Relaxed structures from a DFT study of an O vacancy near the interface of amorphous HfO2 on amorphous InGa3Zn2O8

They can include metastable forms and reference structures, such as a clean host or a free molecule. Learned potentials proposed many of the starting structures, and made any amorphous part.

A periodic cell (Ga30Hf40In10O159Zn20, charge +1, net moment 1 μB), relaxed in r2SCAN:
259
Lattice="11 0 0 0 11 0 0 0 25.96" pbc="T T T"
O 6.348 8.36 0.003
Ga 0.884 4.842 0.218
O 0.653 1.331 0.35
Ga 1.849 9.343 0.544
O 4.535 5.737 0.717
O 4.303 10.984 0.663
O 0.643 7.976 0.759
O 10.289 5.821 0.943
O 3.492 8.456 0.914
Zn 4.789 1.887 1.001
In 9.748 2.44 1.084
O 7.702 9.959 1.336
Zn 7.296 0.854 1.729
O 1.859 5.508 1.698
O 7.219 5.879 1.703
Zn 7.126 7.974 1.805
In 9.797 9.841 1.838
O 1.038 10.354 1.902
Ga 1.415 1.3 2.108
O 6.25 2.612 2.132
Zn 5.767 4.571 2.097
Ga 4.536 9.768 2.099
O 3.175 2.023 2.174
Ga 0.521 6.777 2.271
O 9.113 7.795 2.315
O 0.614 3.047 2.361
O 9.356 0.872 2.471
O 8.906 3.712 2.544
Ga 8.923 5.586 2.536
In 3.482 6.777 2.473
Zn 2.671 3.841 2.695
O 5.274 8.072 2.848
O 5.784 0.052 2.999
O 1.7 7.868 3.175
O 4.286 4.902 3.361
O 3.349 10.147 3.456
Zn 7.596 2.823 3.629
O 10.611 5.785 3.56
Zn 4.044 0.987 3.701
Ga 1.496 9.686 3.713
Ga 0.218 4.066 3.893
O 1.198 0.761 4.038
O 10.351 9.658 3.988
O 8.185 6.064 4.281
In 10.118 0.804 4.511
In 9.135 7.94 4.481
Ga 6.787 10.646 4.469
O 1.952 4.28 4.562
Ga 5.537 7.864 4.691
O 7.17 8.88 4.667
O 3.504 6.907 4.838
O 8.05 0.989 4.924
O 10.288 2.948 5.019
O 6.627 3.551 5.071
Ga 3.531 5.058 5.146
O 3.698 1.906 5.292
Ga 7.247 5.172 5.549
O 1.677 9.421 5.596
O 5.905 6.408 5.713
O 5.936 0.227 5.996
In 1.92 1.168 6.043
Ga 2.827 8.103 6.034
Zn 5.108 2.85 6.114
O 4.643 8.693 6.312
O 9.812 7.91 6.445
O 10.847 0.341 6.602
Zn 0.061 9.35 6.706
Ga 7.51 1.127 6.766
Ga 10.489 3.384 6.791
O 4.138 4.492 6.817
O 10.555 5.173 7.109
Ga 4.804 10.363 7.115
O 1.108 2.66 7.327
O 7.937 5.175 7.289
Zn 5.731 7.24 7.407
O 3.119 0.024 7.48
O 6.325 2.322 7.566
O 9.117 2.313 7.552
Ga 9.128 6.613 7.569
O 2.141 7.509 7.648
O 8.349 10.781 7.818
Zn 1.004 5.967 7.912
O 7.46 7.643 8.205
Ga 9.942 0.682 8.269
In 7.733 3.571 8.707
Ga 4.308 4.636 8.698
O 0.503 9.777 8.689
O 5.798 10.325 8.653
O 4.642 6.638 8.912
Ga 7.509 9.4 8.851
Zn 1.905 2.592 8.992
Ga 2.279 10.349 8.978
Zn 5.441 1.442 9.103
O 10.271 6.848 9.127
O 3.848 2.902 9.273
O 2.431 5.449 9.313
Ga 2.931 7.409 9.373
O 6.051 4.536 9.704
O 3.477 9.166 9.774
Ga 10.77 8.595 9.932
O 1.947 0.8 10.018
O 7.179 1.937 10.01
O 9.931 1.093 10.149
O 9.02 9.254 10.062
O 9.173 4.021 10.203
In 6.357 6.582 10.26
Ga 9.568 5.775 10.528
O 6.525 8.796 10.539
O 1.377 7.636 10.596
O 4.853 0.715 10.784
O 1.46 3.211 10.831
Ga 4.981 9.884 10.757
Ga 1.679 5.054 10.945
Ga 8.272 0.99 11.12
Zn 0.515 0.349 11.201
O 8.223 6.769 11.152
In 3.332 2.015 11.322
Zn 6.309 3.046 11.457
O 10.978 5.285 11.612
Ga 8.109 8.712 11.657
In 10.376 3.063 11.783
O 0.063 9.535 11.797
O 5.243 6.549 12.019
O 4.615 3.47 12.292
O 8.174 10.586 12.313
Ga 1.113 8.096 12.417
O 2.409 5.794 12.458
O 7.59 2.053 12.584
Ga 4.178 5.221 12.597
O 4.937 9.551 12.566
O 10.857 1.274 12.836
O 2.71 0.774 12.867
Zn 5.865 7.98 13.258
O 10.802 7.263 13.393
O 7.791 8.162 13.38
Zn 10.04 10.383 13.364
O 9.644 4.072 13.539
O 1.254 3.457 13.597
Zn 3.529 10.156 13.626
O 2.389 8.442 13.696
Hf 0.296 5.274 13.756
Hf 7.283 0.741 14.171
Hf 1.544 1.629 14.222
O 4.171 5.321 14.457
Zn 9.083 7.424 14.574
O 6.843 4.509 14.825
O 5.608 1.817 14.865
Hf 3.229 7.084 14.889
O 0.347 10.617 14.897
O 8.748 10.566 14.928
O 5.05 7.893 15.026
O 1.62 5.828 15.244
O 8.468 2.046 15.29
Hf 5.046 3.712 15.253
Hf 8.634 4.072 15.347
O 6.005 10.462 15.305
O 9.963 5.747 15.401
O 2.965 10.68 15.459
O 3.149 2.567 15.57
O 0.633 1.778 16.036
Hf 9.877 0.78 16.119
O 7.97 7.707 16.242
Hf 4.586 0.628 16.314
Hf 1.304 9.559 16.383
Hf 6.236 8.79 16.475
O 2.669 7.928 16.617
O 10.872 7.973 16.667
Hf 0.464 5.981 16.905
O 10.94 3.96 16.961
Hf 1.834 2.931 17.245
O 5.327 4.06 17.152
O 8.295 4.419 17.353
O 10.356 10.335 17.51
O 5.989 1.241 17.685
O 5.443 7.266 17.668
O 4.836 9.851 17.67
Hf 9.141 8.471 17.806
O 9.427 1.757 17.892
O 2.09 4.888 17.917
O 7.533 9.741 17.922
O 3.483 1.83 17.991
Hf 6.783 5.696 17.98
O 2.14 10.192 18
Hf 3.623 8.199 18.488
O 1 1.809 18.741
Hf 9.946 3.641 18.749
O 10.661 5.822 18.79
O 8.157 6.919 18.791
Hf 5.276 2.839 18.876
O 1.656 7.662 19.082
Hf 6.538 0.056 19.32
Hf 10.159 0.464 19.296
Hf 2.711 0.529 19.471
O 6.018 4.809 19.509
O 10.1 8.459 19.591
O 3.78 6.471 19.65
O 6.968 2.15 19.846
Hf 1.742 5.718 19.848
O 8.694 4.543 20.015
O 4.705 0.972 20.058
O 3.422 9.509 20.105
O 0.61 4.006 20.223
O 8.444 10.847 20.175
O 0.812 10.797 20.282
Hf 9.449 6.445 20.439
O 9.824 2.149 20.457
O 4.172 3.445 20.465
Hf 0.888 8.789 20.628
O 6.215 9.775 20.951
O 2.377 1.683 21.197
Hf 4.681 5.337 21.206
O 0.368 6.782 21.273
Hf 7.69 3.306 21.36
O 8.137 7.669 21.385
Hf 0.559 2.42 21.485
O 2.598 5.56 21.695
Hf 4.427 9.068 21.898
Hf 8.157 9.622 21.862
O 6.6 4.893 22
O 5.316 7.187 22.002
O 10.298 9.479 21.983
Hf 4.239 2.05 22.073
O 2.33 8.41 22.122
O 9.086 5.5 22.327
O 6.258 2.173 22.516
O 4.246 10.985 22.537
O 4.231 4.011 22.927
Hf 7.238 6.641 22.932
O 8.72 2.796 23.016
O 0.482 3.533 23.107
Hf 1.655 6.735 23.083
O 0.428 0.971 23.209
O 7.232 8.691 23.512
O 8.708 10.755 23.526
Hf 10.715 10.183 23.793
Hf 9.643 4.415 23.934
O 3.191 1.728 24.043
O 0.348 8.2 23.95
O 4.309 8.933 24.029
Hf 7.126 2.188 24.436
O 3.149 6.371 24.374
O 0.339 5.789 24.512
O 5.84 5.969 24.471
Hf 1.272 2.201 24.639
O 8.585 6.442 24.622
Hf 3.934 10.869 24.576
O 6.085 0.3 24.683
Hf 4.16 4.487 24.836
O 1.923 10.28 24.932
O 8.048 3.895 25.144
Hf 7.518 9.965 25.171
O 5.433 2.992 25.404
Hf 10.23 7.363 25.399
Hf 4.675 7.46 25.369
O 10.698 3.491 25.52
O 2.342 3.837 25.479
O 9.64 9.401 25.536
Zn 7.236 5.494 25.811
O 8.229 1.234 25.888

A periodic cell (Ga30Hf40In10O159Zn20, charge +1, net moment 1 μB), relaxed in r2SCAN:
259
Lattice="11 0 0 0 11 0 0 0 25.96" pbc="T T T"
O 6.315 8.373 0.008
Ga 0.866 4.836 0.211
O 0.633 1.322 0.373
Ga 1.826 9.35 0.561
O 4.521 5.738 0.728
O 4.3 10.985 0.661
O 0.586 8.012 0.788
O 10.278 5.829 0.95
O 3.47 8.461 0.913
Zn 4.777 1.887 1.005
In 9.724 2.445 1.101
O 7.699 9.957 1.338
Zn 7.286 0.855 1.742
O 1.846 5.505 1.687
O 7.201 5.881 1.733
Zn 7.101 7.982 1.804
In 9.787 9.83 1.854
O 1.03 10.355 1.938
Ga 1.403 1.296 2.127
Zn 5.742 4.578 2.111
Ga 4.519 9.782 2.104
O 3.161 2.025 2.18
O 6.232 2.624 2.151
Ga 0.518 6.776 2.271
O 0.594 3.038 2.376
O 9.067 7.792 2.36
O 9.341 0.871 2.484
In 3.475 6.776 2.465
O 8.896 3.727 2.568
Ga 8.906 5.609 2.576
Zn 2.657 3.843 2.7
O 5.252 8.087 2.851
O 5.783 0.068 3.014
O 1.711 7.865 3.163
O 4.261 4.915 3.372
O 3.347 10.172 3.476
O 10.611 5.794 3.561
Zn 4.057 1.015 3.715
Zn 7.563 2.874 3.656
Ga 1.506 9.673 3.743
Ga 0.198 4.075 3.89
O 10.312 9.672 4.016
O 1.187 0.766 4.062
O 8.219 6.052 4.357
In 10.105 0.825 4.53
In 9.073 7.973 4.517
Ga 6.775 10.699 4.507
O 1.932 4.283 4.56
Ga 5.48 7.895 4.697
O 7.121 8.923 4.697
O 3.507 6.919 4.866
O 8.046 1.04 4.951
O 10.281 2.984 5.048
O 6.61 3.61 5.103
Ga 3.498 5.066 5.16
O 3.7 1.994 5.269
Ga 7.25 5.204 5.64
O 1.626 9.338 5.608
O 5.934 6.47 5.734
O 5.92 0.321 6.011
In 1.917 1.272 6.02
Ga 2.785 8.053 6.105
Zn 5.092 2.902 6.176
O 4.597 8.748 6.3
O 9.763 7.936 6.474
O 10.863 0.402 6.606
Zn 0.007 9.394 6.698
Ga 7.523 1.209 6.809
Ga 10.488 3.432 6.816
O 4.1 4.549 6.84
Ga 4.78 10.423 7.099
O 10.61 5.195 7.247
O 1.124 2.727 7.317
O 3.076 0.057 7.392
O 7.94 5.21 7.403
Zn 5.707 7.366 7.378
O 6.352 2.426 7.585
O 9.142 2.373 7.597
Ga 9.212 6.598 7.608
O 2.137 7.421 7.708
O 8.406 10.804 7.755
O 7.443 7.73 8.245
Ga 9.96 0.735 8.298
Zn 1.014 5.906 8.264
O 5.812 10.392 8.605
Ga 4.247 4.7 8.742
O 0.467 9.839 8.656
In 7.725 3.572 8.871
O 4.67 6.694 8.858
Ga 7.541 9.524 8.859
Ga 2.256 10.353 8.888
Zn 1.928 2.642 8.971
O 3.901 2.875 9.142
Zn 5.554 1.478 9.177
O 10.319 6.915 9.174
Ga 2.955 7.42 9.432
O 2.543 5.482 9.606
O 3.539 9.204 9.567
O 7.383 1.717 9.799
O 5.989 4.636 9.816
O 2.006 0.785 9.968
Ga 10.811 8.7 9.99
In 6.505 6.791 10.059
O 9.048 9.333 10.086
O 10.047 1.142 10.171
O 9.14 4.114 10.345
O 6.568 8.947 10.546
Ga 9.706 5.851 10.62
O 1.436 7.847 10.586
Ga 4.932 9.886 10.692
O 4.954 0.701 10.847
O 1.463 3.193 10.763
Ga 8.334 1.051 11.13
Zn 0.625 0.39 11.242
In 3.402 1.986 11.188
O 8.302 6.842 11.153
Ga 2.134 4.87 11.444
O 0.16 5.305 11.59
In 10.541 3.126 11.723
Ga 8.124 8.79 11.692
O 3.795 3.945 11.844
Ga 5.437 4.708 11.783
O 5.364 6.518 11.812
O 0.126 9.588 11.849
O 8.219 10.652 12.345
O 4.566 9.268 12.38
Ga 1.17 8.055 12.476
O 7.761 2.086 12.612
O 2.727 0.866 12.816
O 2.166 6.302 12.778
O 10.925 1.348 12.852
Zn 7.616 3.962 12.959
Zn 5.748 7.9 13.156
O 10.624 7.368 13.339
O 1.248 3.657 13.362
O 7.651 8.207 13.365
Zn 10.13 10.436 13.371
O 9.538 4.187 13.469
Zn 3.437 10.166 13.548
Hf 0.216 5.453 13.738
O 2.151 8.586 14.026
Hf 1.652 1.896 14.123
Hf 7.373 0.758 14.177
O 4.355 5.232 14.321
Zn 9.005 7.515 14.549
Hf 3.203 6.8 14.625
O 5.634 1.832 14.811
O 7.062 4.366 14.846
O 4.939 7.861 14.932
O 8.779 10.553 14.929
O 0.313 10.549 14.982
O 6.064 10.432 15.223
O 8.586 2.042 15.288
Hf 5.093 3.739 15.274
O 1.588 5.655 15.261
O 9.975 5.819 15.436
O 3.02 10.8 15.363
O 3.114 2.771 15.458
Hf 8.9 4.043 15.646
O 0.618 1.897 15.847
Hf 9.953 0.727 16.116
Hf 1.524 9.382 16.059
O 7.955 7.703 16.209
Hf 4.672 0.552 16.258
Hf 6.173 8.702 16.355
O 2.656 7.624 16.545
O 10.892 8.024 16.666
O 10.872 4.006 16.937
Hf 0.564 6.1 16.95
Hf 1.824 2.946 17.165
O 5.355 4.088 17.183
O 8.232 4.419 17.453
O 4.754 9.782 17.499
O 5.418 7.221 17.631
O 10.052 10.343 17.587
O 6.01 1.202 17.667
Hf 9.087 8.475 17.793
O 2.119 10.054 17.825
O 3.483 1.799 17.853
O 9.49 1.835 17.881
O 2.083 4.827 17.945
O 7.382 9.623 17.944
Hf 6.72 5.681 18.058
Hf 3.576 8.107 18.378
O 1.018 1.758 18.62
Hf 10.027 3.649 18.836
O 10.668 5.758 18.808
O 8.132 6.887 18.802
Hf 5.245 2.783 18.86
O 1.62 7.553 19.013
Hf 2.661 0.451 19.312
Hf 10.117 0.473 19.272
Hf 6.519 10.997 19.302
O 6.034 4.731 19.589
O 3.774 6.414 19.639
O 10.086 8.379 19.576
O 6.926 2.103 19.846
Hf 1.753 5.655 19.869
O 4.646 0.914 19.969
O 3.371 9.438 20.017
O 8.728 4.509 20.083
O 0.656 3.929 20.244
O 0.794 10.734 20.162
O 8.414 10.816 20.153
O 4.132 3.406 20.447
Hf 9.436 6.448 20.441
O 9.843 2.122 20.486
Hf 0.882 8.742 20.549
O 6.182 9.755 20.95
O 2.346 1.589 21.12
Hf 4.669 5.303 21.229
Hf 7.619 3.287 21.342
O 0.372 6.747 21.264
O 8.101 7.664 21.378
Hf 0.563 2.348 21.525
O 2.599 5.543 21.72
Hf 4.379 9.038 21.846
Hf 8.133 9.61 21.853
Hf 4.184 1.999 22.033
O 5.288 7.168 21.993
O 10.29 9.468 21.951
O 6.586 4.878 22.051
O 2.299 8.399 22.089
O 9.088 5.557 22.373
O 6.205 2.142 22.507
O 4.212 10.949 22.51
O 4.202 3.97 22.924
Hf 7.23 6.643 22.948
O 8.673 2.8 22.995
O 0.466 3.497 23.125
Hf 1.634 6.734 23.076
O 0.426 0.943 23.216
O 7.224 8.685 23.518
O 8.697 10.744 23.514
Hf 10.694 10.155 23.77
Hf 9.621 4.395 23.924
O 0.335 8.188 23.95
O 3.161 1.697 24.014
O 4.285 8.911 24.002
Hf 7.089 2.185 24.425
O 3.122 6.358 24.381
O 0.321 5.777 24.511
O 5.815 5.965 24.483
Hf 3.926 10.845 24.557
O 6.067 0.289 24.668
Hf 1.26 2.18 24.662
O 8.547 6.456 24.664
Hf 4.14 4.482 24.822
O 1.915 10.275 24.946
O 8.022 3.893 25.135
Hf 7.508 9.962 25.171
O 5.407 2.985 25.406
Hf 10.211 7.35 25.399
Hf 4.651 7.46 25.364
O 10.675 3.484 25.532
O 2.329 3.816 25.482
O 9.619 9.392 25.527
Zn 7.216 5.484 25.835
O 8.194 1.241 25.892

A periodic cell (Ga30Hf40In10O159Zn20), relaxed in r2SCAN:
259
Lattice="11 0 0 0 11 0 0 0 25.96" pbc="T T T"
O 6.281 8.418 0.036
Ga 0.845 4.833 0.237
O 0.596 1.314 0.341
Ga 1.812 9.328 0.529
O 4.291 0.016 0.661
O 4.418 5.828 0.661
O 0.569 7.998 0.803
O 3.462 8.489 0.9
Zn 4.808 1.922 1.006
O 10.263 5.808 0.968
In 9.689 2.443 1.056
O 7.7 9.971 1.348
Zn 7.277 0.835 1.735
O 1.83 5.501 1.701
O 7.118 5.792 1.771
Zn 7.067 7.943 1.795
In 9.796 9.83 1.795
O 1.041 10.356 1.887
Ga 1.405 1.303 2.072
O 3.165 2.038 2.138
Ga 4.512 9.761 2.068
O 6.303 2.515 2.198
O 9.032 7.779 2.246
O 0.6 3.054 2.318
Ga 0.534 6.774 2.287
In 3.504 6.75 2.422
O 9.357 0.878 2.453
Ga 8.9 5.625 2.492
O 8.936 3.735 2.556
Zn 5.957 4.423 2.647
Zn 2.635 3.834 2.684
O 5.246 8.065 2.854
O 5.759 0.008 2.987
O 1.743 7.853 3.151
O 4.221 4.897 3.38
O 3.348 10.162 3.441
Zn 4.069 0.998 3.641
O 10.583 5.825 3.565
Zn 7.784 2.713 3.711
Ga 1.525 9.662 3.68
Ga 0.147 4.076 3.829
O 10.35 9.628 3.912
O 1.202 0.769 3.979
O 8.147 6.129 4.207
In 9.1 7.965 4.434
In 10.131 0.775 4.459
O 1.877 4.269 4.534
Ga 6.75 10.643 4.462
Ga 5.489 7.882 4.704
O 7.142 8.889 4.66
O 6.513 3.749 4.753
O 8.034 1.005 4.867
O 3.504 6.921 4.853
O 10.222 2.956 4.962
O 3.72 1.95 5.21
Ga 3.409 5.082 5.154
Ga 7.24 5.252 5.488
O 1.701 9.395 5.559
O 5.908 6.464 5.754
In 1.946 1.168 5.936
O 5.933 0.242 5.988
Zn 5.097 2.972 6
Ga 2.826 8.081 6.08
O 4.629 8.729 6.327
O 10.874 0.268 6.42
O 9.782 7.919 6.382
Ga 7.531 1.139 6.736
Ga 10.497 3.422 6.732
Zn 0.102 9.265 6.666
O 4.055 4.523 6.802
O 10.71 5.213 7.01
O 8.062 5.189 7.118
Ga 4.788 10.4 7.118
O 1.11 2.614 7.211
O 6.384 2.452 7.349
O 3.095 0.085 7.429
O 9.12 2.304 7.419
Ga 9.286 6.553 7.513
Zn 5.716 7.281 7.451
O 2.141 7.458 7.656
O 8.38 10.726 7.67
Ga 9.992 0.642 8.029
Zn 1.04 5.881 8.122
O 7.458 7.681 8.244
In 7.696 3.652 8.612
O 0.555 9.752 8.578
O 5.818 10.492 8.636
Ga 4.267 4.699 8.717
Zn 1.989 2.409 8.836
Ga 7.555 9.467 8.847
O 4.607 6.701 8.936
Ga 2.277 10.331 8.928
Zn 5.547 1.57 8.959
O 3.937 2.808 9.101
O 10.381 7.019 9.056
O 6.058 4.688 9.393
Ga 2.904 7.412 9.408
O 9.413 4.424 9.504
O 2.415 5.459 9.486
O 3.596 9.189 9.539
O 10.529 1.107 9.645
O 7.363 1.893 9.754
Ga 10.814 8.747 9.968
O 9.049 9.405 10.12
O 2.233 0.665 10.15
In 6.502 6.614 10.167
Zn 10.315 2.899 10.253
O 1.287 3.061 10.501
Ga 9.747 5.927 10.492
O 6.534 8.887 10.498
O 1.456 7.921 10.598
Ga 4.95 9.885 10.662
O 5.168 0.777 10.898
O 8.338 6.839 11.119
Zn 0.55 0.562 11.214
In 3.506 2.068 11.154
Ga 1.768 4.669 11.211
Ga 6.972 1.246 11.366
O 3.592 4.132 11.551
O 0.142 5.511 11.61
Ga 8.064 8.96 11.67
O 0.142 9.656 11.866
O 5.454 6.628 11.961
O 7.61 10.813 12.348
O 4.558 9.431 12.404
In 9.286 2.732 12.496
Ga 4.163 5.542 12.481
Ga 1.236 8.117 12.482
O 2.495 6.495 12.76
O 7.111 2.302 12.883
O 3.025 1.188 12.963
O 0.079 1.257 13.036
O 1.38 3.871 13.197
Zn 5.814 8.128 13.208
O 7.745 8.301 13.329
O 10.744 7.423 13.43
Zn 10.312 10.408 13.472
Zn 3.454 10.334 13.606
Hf 0.17 5.466 13.758
O 9.593 4.231 13.867
Hf 1.684 2.151 14.049
O 2.165 8.677 14.098
Hf 7.215 0.788 14.297
O 4.316 5.28 14.31
Zn 9.054 7.588 14.548
Hf 3.175 6.991 14.774
O 8.821 10.716 14.764
O 4.971 7.906 14.961
O 5.559 1.922 15.134
O 0.24 10.466 15.184
O 8.525 2.157 15.305
O 1.553 5.763 15.252
O 6.02 10.456 15.327
O 3.01 10.827 15.433
O 3.045 2.996 15.521
Hf 5.067 3.814 15.453
O 9.916 5.949 15.579
O 6.906 4.816 15.692
O 0.639 1.945 15.789
Hf 8.808 4.163 15.797
Hf 9.949 0.819 16.102
O 7.994 7.909 16.159
Hf 1.519 9.423 16.187
Hf 4.606 0.544 16.436
Hf 6.172 8.715 16.468
O 2.69 7.678 16.646
O 10.933 8.058 16.803
O 10.851 4.027 16.956
Hf 0.517 6.106 16.989
Hf 1.793 2.975 17.19
O 5.063 4.08 17.371
O 5.432 7.19 17.648
O 4.732 9.777 17.616
O 9.937 10.385 17.573
O 6.01 1.192 17.776
O 8.344 4.29 17.757
Hf 9.081 8.485 17.827
O 3.45 1.771 17.88
O 9.509 1.844 17.886
O 2.087 10.122 17.922
O 2.053 4.857 17.96
Hf 6.723 5.561 17.952
O 7.335 9.596 18.052
Hf 3.604 8.088 18.488
O 0.996 1.762 18.653
O 8.136 6.822 18.728
Hf 10.017 3.646 18.885
O 10.683 5.767 18.869
Hf 5.219 2.766 18.963
O 1.647 7.576 19.088
Hf 10.116 0.47 19.269
Hf 2.632 0.481 19.394
Hf 6.516 10.998 19.389
O 6.118 4.667 19.609
O 10.069 8.401 19.613
O 3.802 6.394 19.662
O 6.928 2.073 19.917
Hf 1.737 5.652 19.904
O 4.613 0.942 20.043
O 3.369 9.45 20.08
O 0.771 10.749 20.224
O 8.423 10.815 20.193
O 0.695 3.926 20.29
O 8.833 4.513 20.271
O 9.833 2.109 20.486
O 4.101 3.443 20.504
Hf 9.409 6.48 20.469
Hf 0.87 8.754 20.597
O 6.17 9.794 21.043
O 2.32 1.617 21.175
Hf 7.571 3.327 21.345
Hf 4.671 5.332 21.272
O 0.351 6.755 21.29
O 8.03 7.684 21.357
Hf 0.523 2.356 21.547
O 2.599 5.585 21.742
Hf 4.36 9.068 21.902
Hf 8.142 9.618 21.882
O 5.263 7.202 22.037
O 10.28 9.454 21.993
Hf 4.15 2.04 22.095
O 6.578 4.921 22.091
O 2.261 8.429 22.142
O 6.167 2.176 22.546
O 9.093 5.698 22.474
O 4.179 10.989 22.544
O 8.641 2.86 22.997
O 4.185 4.014 22.966
Hf 7.235 6.674 22.998
O 0.428 3.527 23.137
Hf 1.593 6.746 23.1
O 0.407 0.96 23.232
O 8.699 10.764 23.533
O 7.256 8.691 23.564
Hf 10.697 10.163 23.802
Hf 9.591 4.427 23.955
O 0.293 8.186 23.99
O 4.263 8.956 24.019
O 3.14 1.731 24.052
Hf 7.072 2.2 24.429
O 3.101 6.393 24.359
O 5.804 5.977 24.494
O 0.293 5.79 24.551
Hf 3.899 10.874 24.583
O 6.052 0.311 24.674
Hf 1.231 2.213 24.656
O 8.486 6.437 24.772
Hf 4.111 4.523 24.877
O 1.883 10.27 24.926
O 8.036 3.863 25.2
Hf 7.499 10 25.194
O 5.41 3.025 25.424
Hf 10.162 7.347 25.437
Hf 4.642 7.476 25.352
O 10.662 3.493 25.528
O 2.305 3.832 25.502
O 9.617 9.415 25.545
O 8.195 1.216 25.867
Zn 7.1 5.392 25.887
